Relaxed structures from a DFT study of the gas-phase oxidative addition Rh(Me-amd)(CO) + HCl → RhH(Me-amd)Cl(CO); Me-amd: N,N'-dimethylacetamidinate

They can include metastable forms and fragments. Learned potentials proposed many of the starting structures.

A free molecule (5 C, 1 Cl, 10 H, 2 N, 1 O and 1 Rh atoms, singlet), relaxed in ωB97X-D3(BJ):
20
pbc="F F F"
Rh 0.538 1.628 -0.423
C -1.84 0.749 1.612
H -1.564 0.248 2.556
H -1.899 1.829 1.807
H -2.842 0.401 1.306
N -0.864 0.539 0.569
C -0.367 -0.613 0.157
C -0.705 -1.966 0.71
H 0.121 -2.335 1.339
H -1.616 -1.925 1.321
H -0.856 -2.688 -0.105
N 0.521 -0.385 -0.811
C 1.514 -1.336 -1.245
H 1.088 -2.349 -1.338
H 1.892 -1.044 -2.236
H 2.379 -1.393 -0.556
C 1.922 2.365 -1.472
O 2.734 2.816 -2.125
Cl 0.154 3.667 0.574
H -0.311 1.793 -1.638

The reactants' complex (5 C, 1 Cl, 10 H, 2 N, 1 O and 1 Rh atoms, singlet), relaxed in ωB97X-D3(BJ):
20
pbc="F F F"
Rh 0.041 -1.68 -0.332
C 0.293 0.815 -2.28
H 0.115 0.188 -3.165
H -0.195 1.788 -2.461
H 1.384 0.985 -2.2
N -0.258 0.154 -1.12
C -0.289 0.715 0.087
C 0.012 2.165 0.35
H 1.102 2.306 0.437
H -0.453 2.505 1.284
H -0.343 2.795 -0.477
N -0.552 -0.191 1.02
C -0.398 0.096 2.429
H 0.619 0.438 2.697
H -0.598 -0.82 3.004
H -1.118 0.86 2.776
C 0.521 -2.62 -1.835
O 0.824 -3.167 -2.8
Cl 0.268 -3.526 1.193
H -0.973 -3.805 1.395
